Relaxed structures from a DFT study of an O vacancy near the interface of amorphous Al2O3 on β-Ga2O3(-201)

They can include metastable forms and reference structures, such as a clean host or a free molecule. Learned potentials proposed many of the starting structures, and made any amorphous part.

A reaction's end (Al48Ga60H2O161, charge +2), relaxed in r2SCAN:
271
Lattice="10.5862 0 0 0.3246 10.5813 0 0 0 25.3893" pbc="T T T"
Al 0.464 9.94 0.038
Ga 5.973 8.684 0.132
Ga 3.688 6.656 0.227
Ga 7.832 0.146 0.425
Ga 9.886 2.253 0.358
Ga 1.698 4.233 0.456
O 3.387 4.855 0.824
O 5.455 6.943 0.788
O 7.61 9.077 1.039
O 0.992 2.669 1.092
O 0.406 5.515 1.074
O 4.769 9.954 1.103
O 9.594 0.472 1.185
O 3.891 1.914 1.238
O 6.214 4.018 1.154
O 8.394 6.136 1.164
O 6.656 1.435 1.259
O 2.615 7.692 1.283
O 10.494 8.492 1.309
O 1.854 10.432 1.317
O 8.826 3.389 1.409
Ga 6.468 5.882 2.016
Ga 4.351 3.759 2.085
Ga 2.088 1.599 2.233
Ga 1.046 7.184 2.242
Ga 8.699 8.023 2.184
Ga 3.22 9.274 2.162
Ga 5.078 0.79 2.413
Ga 7.281 2.897 2.473
Ga 9.394 4.945 2.476
Ga 10.852 10.11 2.633
O 4.953 5.304 3.131
O 2.778 3.205 3.17
O 7.133 7.355 3.159
O 3.328 0.381 3.296
O 5.518 2.522 3.332
O 9.906 6.712 3.257
O 7.678 4.634 3.355
O 2.079 6.031 3.432
O 4.292 8.189 3.421
O 1.5 8.827 3.404
O 0.642 1.071 3.496
O 9.27 9.442 3.458
O 6.461 10.258 3.514
O 8.332 1.77 3.605
O 10.529 3.931 3.577
Ga 3.795 6.492 3.943
Ga 5.997 8.533 4.001
Ga 7.805 0.1 4.144
Ga 10.021 2.262 4.141
Ga 1.67 4.355 4.063
Ga 3.208 0.514 5.145
Ga 9.769 6.875 5.122
Ga 5.395 2.642 5.182
Ga 7.578 4.762 5.195
Ga 1.397 8.945 5.238
O 4.901 0.961 5.732
O 9.276 5.207 5.741
O 7.082 3.085 5.767
O 0.858 7.277 5.752
O 3.075 9.433 5.764
O 1.506 4.48 5.936
O 3.677 6.598 5.863
O 8.624 8.052 5.938
O 5.873 8.704 5.894
O 7.702 0.257 5.991
O 2.079 1.703 5.97
O 9.895 2.385 5.997
O 4.244 3.828 5.952
O 6.429 5.951 5.95
O 10.811 10.156 5.978
Ga 4.866 5.379 6.922
Ga 1.913 6.227 6.942
Ga 7.07 7.488 6.933
Ga 4.113 8.341 6.925
Ga 0.521 1.121 6.968
Ga 8.128 2.014 6.993
Ga 2.692 3.242 6.958
Ga 10.316 4.135 6.976
Ga 9.251 9.577 6.963
Ga 6.27 10.472 6.956
O 9.34 0.766 7.991
O 6.57 1.431 8.012
O 0.949 2.896 8.008
O 8.763 3.552 8.014
O 3.118 5.012 7.981
O 0.373 5.647 8.02
O 5.29 7.115 7.968
O 2.549 7.762 7.969
O 7.475 9.223 7.976
O 4.738 9.874 7.988
O 1.541 0.062 8.233
O 3.713 2.192 8.23
O 5.891 4.332 8.234
O 8.097 6.439 8.211
O 10.274 8.526 8.23
Ga 3.25 0.489 8.734
Ga 5.411 2.637 8.738
Ga 7.605 4.761 8.731
Ga 9.797 6.843 8.778
Ga 1.394 8.947 8.756
Ga 9.232 0.893 9.827
Ga 2.969 5.159 9.82
Ga 5.174 7.266 9.812
Ga 7.361 9.356 9.821
Ga 0.839 3.033 9.854
O 0.317 1.367 10.44
O 4.647 5.603 10.448
O 6.858 7.689 10.425
O 9.035 9.815 10.429
O 2.53 3.491 10.484
O 3.122 0.623 10.614
O 8.087 2.101 10.621
O 5.291 2.772 10.632
O 7.523 4.899 10.617
O 4.006 8.429 10.615
O 1.252 9.079 10.629
O 6.189 10.564 10.585
O 10.273 4.224 10.655
O 1.835 6.336 10.661
O 9.675 6.979 10.662
Ga 5.789 4.548 11.505
Ga 1.354 0.26 11.615
Ga 6.523 1.496 11.561
Ga 3.553 2.337 11.628
Ga 8.711 3.648 11.623
Ga 10.09 8.73 11.645
Ga 4.648 9.964 11.598
Ga 0.296 5.759 11.682
Ga 7.913 6.645 11.678
Ga 2.461 7.863 11.651
O 6.939 3.302 12.623
O 10.703 10.283 12.636
O 4.694 1.139 12.703
O 2.003 1.798 12.662
O 6.344 6.032 12.678
O 8.539 8.166 12.681
O 2.85 9.585 12.655
O 7.499 0.463 12.833
O 9.139 5.399 12.758
O 0.681 7.525 12.791
O 5.686 8.914 12.817
O 9.694 2.632 12.908
O 4.369 3.856 12.896
O 1.372 4.668 12.871
O 3.488 6.81 12.935
Ga 9.204 0.916 13.299
Ga 0.84 3.001 13.4
Ga 5.187 7.266 13.43
Ga 7.368 9.357 13.402
Ga 3.042 5.122 13.467
Al 5.908 3.39 14.02
Al 2.707 9.702 14.414
Al 4.529 1.106 14.516
Al 9.162 5.548 14.536
Al 0.528 7.671 14.595
O 6.098 1.828 14.886
O 4.36 10.071 14.921
O 9.066 0.996 15.149
O 0.19 6.004 15.146
O 1.236 0.236 15.15
O 0.688 2.91 15.25
H 8.873 4.026 15.157
O 5.52 4.577 15.236
O 2.116 8.23 15.183
O 7.228 9.52 15.243
O 2.882 5.051 15.275
O 7.987 6.637 15.3
O 5.337 7.385 15.29
O 3.453 2.298 15.359
O 9.93 8.755 15.415
Al 6.389 6.053 15.884
Al 1.81 1.691 16.017
Al 7.191 0.77 16.061
Al 9.609 2.559 16.11
Al 3.989 3.874 16.179
Al 5.52 9.06 16.154
Al 10.44 10.345 16.188
Al 1.486 5.279 16.431
Al 8.404 8.306 16.426
O 7.916 2.421 16.841
O 5.558 0.196 16.968
H 9.881 5.059 16.994
Al 2.311 8.367 16.993
O 0.048 1.405 17.142
O 10.502 4.346 17.229
O 8.658 10.303 17.218
O 3.926 9.072 17.269
O 6.87 5.269 17.377
O 1.504 6.826 17.369
O 6.735 8.127 17.358
O 2.618 4.209 17.465
O 0.981 9.491 17.463
O 2.542 1.046 17.558
O 5.048 3.509 17.678
O 9.283 7.137 17.696
Al 4.052 0.171 17.915
Al 6.939 3.424 18.003
Al 1.013 0.451 18.327
Al 8.095 5.989 18.395
Al 0.326 7.429 18.74
Al 3.794 4.138 18.77
Al 7.801 0.502 18.855
O 8.455 4.285 18.91
O 6.661 1.917 19.078
Al 10.187 4.143 19.052
Al 6.579 8.301 19.146
O 4.388 0.464 19.646
O 10.71 5.765 19.602
O 2.073 7.912 19.631
O 4.165 5.593 19.662
O 4.882 8.374 19.715
O 7.537 9.634 19.73
O 0.477 2.875 19.846
O 7.422 6.83 19.759
O 9.172 0.691 19.877
O 10.276 8.592 19.935
O 1.175 0.168 19.981
O 3.478 2.941 20.011
Al 3.586 7.2 20.144
Al 5.25 2.077 20.25
Al 1.942 3.073 20.85
Al 4.404 9.752 20.812
Al 10.536 1.261 20.942
O 5.824 3.729 20.927
Al 1.22 9.101 20.888
Al 9.052 9.598 20.913
Al 5.028 5.305 21.342
Al 0.327 5.842 21.359
Al 7.971 6.502 21.433
O 1.655 4.665 21.689
O 9.232 5.232 21.824
O 4.083 6.864 21.813
O 2.913 9.431 21.778
O 5.422 1.475 21.942
O 8.645 8.031 21.949
O 10.596 10.234 21.936
O 1.559 1.823 21.968
O 0.909 7.354 22.021
O 6.396 6.232 22.103
O 5.549 9.321 22.078
O 9.494 2.209 22.231
O 8.147 10.562 22.313
O 4.284 4.385 22.736
Al 6.164 0.071 22.752
Al 5.611 3.127 22.751
Al 5.477 7.65 22.844
Al 8.889 3.729 22.908
Al 9.251 0.655 23.24
Al 2.657 4.758 23.188
O 7.189 3.699 23.478
Al 3.106 9.414 23.575
Al 1.739 1.72 23.698
Al 8.628 8.281 23.708
Al 0.989 7.377 23.763
O 6.916 7.964 24
O 3.059 0.536 24.104
O 2.067 3.406 24.161
O 2.205 6.136 24.219
O 9.873 7.032 24.245
O 4.27 8.164 24.196
O 1.528 8.962 24.274
O 0.234 1.03 24.365
O 5.272 2.412 24.393
O 9.758 4.147 24.404
O 9.41 9.729 24.41
O 6.204 10.499 24.503
O 8.263 1.673 24.675
Al 4.494 0.972 25.148
Al 6.817 2.879 25.142
Al 9.588 5.649 25.304

A reaction's end (Al48Ga60H2O161, charge +2), relaxed in r2SCAN:
271
Lattice="10.5862 0 0 0.3246 10.5813 0 0 0 25.3893" pbc="T T T"
Al 0.463 9.934 0.033
Ga 5.969 8.685 0.133
Ga 3.675 6.657 0.216
Ga 7.824 0.147 0.427
Ga 9.878 2.249 0.362
Ga 1.684 4.234 0.451
O 3.372 4.858 0.821
O 5.444 6.943 0.782
O 7.603 9.077 1.041
O 0.98 2.671 1.096
O 0.399 5.52 1.077
O 4.76 9.949 1.102
O 9.588 0.468 1.185
O 3.876 1.91 1.237
O 6.199 4.022 1.162
O 8.391 6.141 1.156
O 6.648 1.435 1.264
O 2.606 7.688 1.283
O 10.485 8.488 1.309
O 1.846 10.424 1.313
O 8.802 3.383 1.402
Ga 6.449 5.879 2.015
Ga 4.335 3.758 2.082
Ga 2.075 1.593 2.231
Ga 1.035 7.177 2.236
Ga 8.688 8.015 2.181
Ga 3.212 9.27 2.157
Ga 5.066 0.785 2.411
Ga 7.264 2.892 2.48
Ga 9.377 4.939 2.466
Ga 10.838 10.101 2.63
O 4.934 5.302 3.13
O 2.76 3.201 3.166
O 7.118 7.349 3.156
O 3.314 0.372 3.293
O 5.499 2.515 3.33
O 9.89 6.704 3.258
O 7.664 4.629 3.352
O 2.059 6.026 3.437
O 4.276 8.185 3.424
O 1.484 8.819 3.406
O 0.628 1.062 3.493
O 9.257 9.432 3.463
O 6.446 10.251 3.513
O 8.317 1.759 3.601
O 10.507 3.922 3.575
Ga 3.774 6.488 3.942
Ga 5.982 8.527 3.999
Ga 7.79 0.091 4.144
Ga 10.005 2.25 4.141
Ga 1.649 4.347 4.059
Ga 3.191 0.494 5.141
Ga 9.75 6.862 5.119
Ga 5.372 2.626 5.18
Ga 7.558 4.745 5.192
Ga 1.375 8.932 5.238
O 4.882 0.944 5.726
O 9.253 5.197 5.743
O 7.061 3.067 5.758
O 0.834 7.267 5.765
O 3.051 9.417 5.769
O 4.208 3.814 5.927
O 1.477 4.464 5.934
O 6.407 5.937 5.939
O 3.652 6.591 5.864
O 5.859 8.697 5.894
O 7.683 0.241 5.994
O 2.058 1.677 5.963
O 9.863 2.356 5.995
O 8.613 8.033 5.96
O 10.791 10.14 5.987
Ga 2.672 3.216 6.945
Ga 4.839 5.357 6.902
Ga 1.891 6.21 6.946
Ga 7.045 7.473 6.927
Ga 4.088 8.332 6.929
Ga 0.502 1.099 6.97
Ga 8.1 1.994 6.998
Ga 10.286 4.114 6.968
Ga 9.228 9.574 6.971
Ga 6.245 10.463 6.959
O 5.275 7.103 7.948
O 9.305 0.737 8.022
O 6.539 1.418 8.008
O 0.912 2.851 7.969
O 8.727 3.538 7.996
O 3.09 4.994 7.969
O 0.345 5.632 8.024
O 2.529 7.743 7.996
O 7.458 9.214 7.989
O 4.716 9.86 7.992
O 3.692 2.169 8.22
O 5.851 4.305 8.198
O 8.056 6.42 8.226
O 1.523 0.037 8.258
O 10.255 8.534 8.251
Ga 7.554 4.728 8.72
Ga 9.761 6.846 8.742
Ga 3.235 0.473 8.761
Ga 5.384 2.618 8.761
Ga 1.375 8.929 8.789
Ga 0.796 2.93 9.804
Ga 2.966 5.117 9.813
Ga 5.17 7.235 9.783
Ga 7.34 9.361 9.829
Ga 9.193 0.821 9.87
O 0.293 1.282 10.443
O 2.447 3.459 10.412
O 4.629 5.601 10.428
O 6.843 7.686 10.416
O 10.181 4.12 10.531
O 9.015 9.735 10.511
O 3.101 0.616 10.642
O 8.033 2.032 10.631
O 5.261 2.75 10.633
O 7.428 4.835 10.598
O 9.68 6.982 10.647
O 4.055 8.456 10.589
O 6.184 10.562 10.601
O 1.835 6.321 10.693
O 1.253 9.002 10.703
Ga 0.246 5.609 11.475
Ga 7.815 6.535 11.545
Ga 6.47 1.497 11.632
Ga 3.5 2.394 11.648
Ga 8.633 3.589 11.596
Ga 5.646 4.488 11.648
Ga 2.571 7.869 11.573
Ga 4.66 10.002 11.629
Ga 1.348 0.256 11.681
Ga 10.101 8.683 11.73
O 4.081 3.956 12.641
O 9.102 5.363 12.573
O 4.722 1.165 12.707
O 1.952 1.817 12.658
O 6.89 3.259 12.662
O 6.29 6.024 12.66
O 2.879 9.583 12.695
O 10.689 10.259 12.677
O 1.225 4.699 12.826
O 5.696 8.904 12.829
O 7.517 0.379 12.851
O 9.655 2.59 12.872
O 8.469 7.937 12.864
O 3.415 6.878 12.964
O 0.341 7.508 13.12
Ga 9.196 0.893 13.371
Ga 0.773 3.019 13.393
Ga 2.909 5.155 13.408
Ga 5.153 7.258 13.423
Ga 7.36 9.311 13.48
Al 9.435 6.516 13.85
Al 6.84 3.381 14.44
Al 4.686 1.226 14.51
Al 2.863 9.751 14.471
H 8.359 3.767 14.923
Al 0.72 7.712 14.943
O 4.515 10.165 14.947
O 6.311 1.77 14.959
O 1.357 0.305 15.14
O 5.632 4.528 15.141
O 10.707 6.059 15.131
O 9.149 1.013 15.226
O 0.741 2.97 15.237
O 2.836 5.076 15.223
O 8.137 6.466 15.189
O 3.549 2.345 15.334
O 5.475 7.398 15.268
O 2.316 8.305 15.311
O 7.34 9.518 15.321
O 10.023 8.827 15.563
Al 6.442 6.002 15.799
H 8.739 6.079 15.857
Al 1.919 1.786 16.016
Al 4.036 3.947 16.073
Al 10.683 10.443 16.132
Al 7.309 0.796 16.162
Al 5.615 9.104 16.198
Al 9.719 2.699 16.29
Al 1.291 5.162 16.397
Al 8.494 8.641 16.714
O 5.665 0.233 17.037
O 7.994 2.422 16.974
O 0.167 1.427 17.147
O 10.412 4.205 17.184
Al 2.423 8.355 17.186
O 7.006 5.316 17.295
O 1.425 6.841 17.271
O 4.044 9.104 17.311
O 2.616 4.194 17.394
O 6.791 8.206 17.408
O 8.67 10.36 17.355
O 1.117 9.561 17.467
O 2.655 1.105 17.555
O 5.097 3.625 17.633
O 9.271 7.258 17.709
Al 4.145 0.214 17.932
Al 6.975 3.47 18.066
Al 1.138 0.51 18.329
Al 8.177 6.004 18.398
Al 3.784 4.157 18.705
Al 0.316 7.426 18.701
Al 7.757 0.568 18.945
Al 10.18 4.133 18.938
O 8.423 4.313 19
O 6.62 1.97 19.126
Al 6.597 8.31 19.187
O 2.144 7.954 19.469
O 4.151 5.597 19.648
O 10.69 5.775 19.551
O 4.397 0.48 19.679
O 4.906 8.373 19.747
O 0.457 2.9 19.847
O 7.45 6.835 19.751
O 7.532 9.655 19.782
O 9.141 0.722 19.943
O 10.313 8.614 19.91
O 1.178 0.21 19.984
O 3.477 2.966 19.973
Al 3.599 7.207 20.134
Al 5.216 2.114 20.287
Al 1.936 3.093 20.82
Al 4.415 9.757 20.819
Al 10.529 1.303 20.945
Al 1.226 9.146 20.862
Al 9.067 9.614 20.922
O 5.81 3.748 20.96
Al 5.011 5.315 21.346
Al 0.317 5.833 21.314
Al 7.973 6.502 21.429
O 1.657 4.678 21.668
O 9.237 5.246 21.833
O 4.069 6.871 21.807
O 2.907 9.422 21.754
O 8.659 8.036 21.936
O 10.609 10.243 21.936
O 5.419 1.496 21.969
O 1.569 1.849 21.958
O 0.934 7.351 21.957
O 6.388 6.253 22.088
O 5.536 9.34 22.104
O 9.5 2.222 22.255
O 8.15 10.558 22.339
Al 6.164 0.087 22.765
Al 5.61 3.152 22.775
O 4.277 4.407 22.757
Al 5.474 7.658 22.844
Al 8.894 3.746 22.916
Al 9.257 0.663 23.249
Al 2.64 4.761 23.18
O 7.195 3.717 23.496
Al 3.105 9.417 23.562
Al 1.736 1.727 23.687
Al 0.989 7.384 23.71
Al 8.627 8.296 23.694
O 6.917 7.97 23.996
O 3.06 0.539 24.09
O 2.054 3.412 24.158
O 2.191 6.145 24.203
O 9.88 7.044 24.22
O 4.263 8.164 24.191
O 1.525 8.961 24.251
O 0.238 1.03 24.366
O 5.276 2.425 24.41
O 9.762 4.161 24.412
O 9.415 9.73 24.414
O 6.203 10.506 24.514
O 8.261 1.673 24.68
Al 4.49 0.979 25.146
Al 6.825 2.889 25.155
Al 9.594 5.671 25.295

A reaction's end (Al48Ga60H2O161, charge +2), relaxed in r2SCAN:
271
Lattice="10.5862 0 0 0.3246 10.5813 0 0 0 25.3893" pbc="T T T"
Al 0.46 9.931 0.028
Ga 5.971 8.678 0.129
Ga 3.682 6.654 0.213
Ga 7.828 0.139 0.421
Ga 9.883 2.249 0.35
Ga 1.692 4.232 0.437
O 3.379 4.854 0.822
O 5.449 6.939 0.79
O 7.602 9.074 1.047
O 0.989 2.67 1.089
O 0.4 5.512 1.074
O 4.765 9.947 1.105
O 9.591 0.465 1.183
O 3.885 1.908 1.236
O 6.21 4.012 1.155
O 8.392 6.132 1.161
O 6.653 1.426 1.266
O 2.614 7.683 1.286
O 10.489 8.485 1.31
O 1.851 10.424 1.313
O 8.823 3.377 1.415
Ga 6.463 5.876 2.011
Ga 4.344 3.755 2.078
Ga 2.083 1.594 2.225
Ga 1.042 7.175 2.234
Ga 8.695 8.015 2.181
Ga 3.217 9.269 2.156
Ga 5.077 0.783 2.408
Ga 7.277 2.888 2.471
Ga 9.392 4.935 2.467
Ga 10.847 10.103 2.626
O 4.948 5.297 3.131
O 2.774 3.198 3.17
O 7.129 7.346 3.163
O 3.324 0.376 3.295
O 5.513 2.516 3.332
O 9.901 6.703 3.258
O 7.674 4.627 3.353
O 2.07 6.027 3.438
O 4.285 8.187 3.427
O 1.495 8.821 3.405
O 0.639 1.063 3.494
O 9.268 9.433 3.464
O 6.454 10.254 3.524
O 8.326 1.765 3.614
O 10.52 3.925 3.586
Ga 3.788 6.487 3.936
Ga 5.992 8.527 3.998
Ga 7.802 0.092 4.144
Ga 10.018 2.252 4.142
Ga 1.664 4.346 4.058
Ga 3.203 0.508 5.141
Ga 9.764 6.869 5.118
Ga 5.391 2.634 5.179
Ga 7.574 4.753 5.19
Ga 1.392 8.942 5.235
O 4.894 0.957 5.738
O 7.076 3.079 5.775
O 9.267 5.204 5.75
O 0.849 7.277 5.762
O 3.068 9.43 5.771
O 4.235 3.82 5.947
O 1.498 4.473 5.937
O 3.673 6.594 5.864
O 5.871 8.699 5.898
O 7.7 0.25 5.997
O 2.075 1.695 5.972
O 9.889 2.368 6.004
O 6.429 5.939 5.961
O 8.626 8.043 5.954
O 10.81 10.15 5.992
Ga 4.856 5.369 6.916
Ga 1.91 6.221 6.938
Ga 7.065 7.484 6.933
Ga 4.109 8.338 6.924
Ga 0.521 1.113 6.977
Ga 8.124 2 6.998
Ga 2.689 3.231 6.955
Ga 10.313 4.124 6.97
Ga 9.25 9.576 6.969
Ga 6.263 10.469 6.956
O 9.328 0.749 8.021
O 6.564 1.422 8.02
O 0.942 2.884 8.007
O 8.76 3.54 8.01
O 3.108 5.005 7.978
O 0.368 5.64 8.022
O 5.288 7.112 7.972
O 2.549 7.754 7.978
O 7.473 9.223 7.985
O 4.737 9.865 8
O 1.543 0.061 8.248
O 3.707 2.184 8.236
O 5.873 4.32 8.228
O 8.087 6.441 8.228
O 10.273 8.536 8.249
Ga 5.403 2.624 8.75
Ga 7.59 4.748 8.693
Ga 3.252 0.482 8.754
Ga 9.796 6.847 8.761
Ga 1.401 8.945 8.765
Ga 0.831 3.009 9.85
Ga 2.954 5.155 9.814
Ga 5.153 7.271 9.81
Ga 7.345 9.375 9.82
Ga 9.223 0.856 9.864
O 4.631 5.606 10.439
O 6.847 7.706 10.431
O 0.307 1.353 10.458
O 2.516 3.489 10.48
O 9.014 9.772 10.499
O 3.124 0.625 10.635
O 8.068 2.065 10.648
O 5.274 2.769 10.641
O 10.245 4.201 10.63
O 7.492 4.87 10.58
O 4.008 8.434 10.637
O 1.263 9.085 10.642
O 6.18 10.57 10.601
O 1.821 6.344 10.653
O 9.668 7 10.66
Ga 5.754 4.533 11.497
Ga 1.36 0.266 11.643
Ga 6.506 1.483 11.62
Ga 3.543 2.343 11.645
Ga 8.686 3.625 11.613
Ga 0.292 5.72 11.636
Ga 7.883 6.586 11.554
Ga 4.654 9.964 11.634
Ga 2.464 7.861 11.671
Ga 10.139 8.716 11.669
O 6.913 3.307 12.627
O 4.713 1.15 12.725
O 1.987 1.816 12.667
O 9.098 5.405 12.669
O 6.341 6.024 12.658
O 2.875 9.595 12.681
O 10.694 10.291 12.651
O 7.525 0.396 12.847
O 1.349 4.667 12.836
O 0.714 7.573 12.813
O 5.737 8.886 12.813
O 9.656 2.649 12.936
O 4.343 3.874 12.903
O 3.486 6.8 12.936
O 8.6 7.952 12.908
Ga 9.206 0.92 13.364
Ga 0.811 3.016 13.412
Ga 5.185 7.253 13.443
Ga 2.997 5.13 13.496
Ga 7.403 9.302 13.459
Al 5.883 3.471 14.037
Al 9.069 6.388 14.144
Al 2.766 9.731 14.448
Al 4.583 1.152 14.556
H 8.692 3.953 14.576
Al 0.647 7.738 14.659
O 6.138 1.911 14.894
O 4.411 10.113 14.926
O 10.615 6.131 15.009
O 1.27 0.253 15.152
O 9.087 1.031 15.202
O 0.693 2.903 15.248
H 8.427 4.198 15.24
O 5.45 4.676 15.233
O 2.219 8.254 15.228
O 2.734 5.037 15.283
O 7.874 6.821 15.312
O 5.273 7.436 15.298
O 7.24 9.574 15.269
O 3.475 2.334 15.363
O 9.959 8.805 15.4
Al 6.346 6.143 15.938
Al 1.848 1.709 16.018
Al 7.248 0.841 16.068
Al 3.93 3.941 16.194
Al 5.52 9.105 16.167
Al 10.484 10.373 16.189
Al 9.739 2.642 16.345
Al 1.263 5.193 16.454
Al 8.389 8.415 16.493
O 7.966 2.476 16.864
O 5.573 0.255 16.959
Al 2.345 8.325 17.066
O 0.095 1.357 17.18
O 10.421 4.187 17.179
O 8.651 10.313 17.241
O 6.936 5.281 17.335
O 1.415 6.809 17.306
O 3.947 9.101 17.292
O 6.688 8.16 17.36
O 2.586 4.221 17.484
O 1.013 9.476 17.462
O 2.581 1.062 17.558
O 5.047 3.571 17.673
O 9.252 7.261 17.701
Al 4.087 0.196 17.925
Al 6.954 3.461 18.031
Al 1.08 0.419 18.329
Al 8.19 5.972 18.352
Al 0.279 7.447 18.691
Al 3.776 4.145 18.772
Al 7.772 0.5 18.877
Al 10.182 4.126 18.945
O 8.43 4.278 18.962
O 6.643 1.925 19.07
Al 6.581 8.27 19.151
O 10.666 5.771 19.546
O 2.096 7.923 19.554
O 4.395 0.461 19.66
O 4.156 5.593 19.672
O 7.447 6.802 19.717
O 4.89 8.355 19.735
O 7.522 9.619 19.737
O 0.447 2.882 19.849
O 9.141 0.685 19.9
O 10.286 8.599 19.929
O 1.172 0.171 19.987
O 3.472 2.936 20.009
Al 3.578 7.198 20.152
Al 5.242 2.084 20.257
Al 1.921 3.07 20.827
Al 4.408 9.741 20.81
Al 10.517 1.274 20.931
O 5.817 3.728 20.934
Al 1.217 9.101 20.872
Al 9.05 9.593 20.908
Al 5.022 5.303 21.341
Al 0.312 5.829 21.305
Al 7.972 6.487 21.397
O 1.652 4.668 21.661
O 9.233 5.232 21.824
O 4.069 6.858 21.824
O 2.908 9.413 21.764
O 5.426 1.476 21.948
O 8.641 8.019 21.929
O 10.593 10.232 21.934
O 1.55 1.826 21.959
O 0.915 7.338 21.98
O 6.394 6.242 22.076
O 5.534 9.323 22.095
O 9.484 2.204 22.239
O 8.142 10.542 22.325
O 4.282 4.389 22.743
Al 6.159 0.07 22.757
Al 5.608 3.13 22.753
Al 5.475 7.644 22.84
Al 8.888 3.733 22.9
Al 9.251 0.647 23.235
Al 2.646 4.757 23.165
O 7.188 3.701 23.48
Al 3.102 9.405 23.564
Al 1.733 1.716 23.684
Al 0.983 7.369 23.726
Al 8.622 8.28 23.685
O 6.914 7.957 23.997
O 3.055 0.528 24.094
O 2.058 3.405 24.147
O 2.191 6.129 24.208
O 9.871 7.032 24.229
O 4.264 8.155 24.199
O 1.523 8.949 24.259
O 0.233 1.023 24.364
O 5.271 2.409 24.396
O 9.752 4.142 24.408
O 9.406 9.72 24.411
O 6.2 10.495 24.509
O 8.257 1.667 24.679
Al 4.487 0.969 25.142
Al 6.817 2.877 25.137
Al 9.586 5.654 25.294
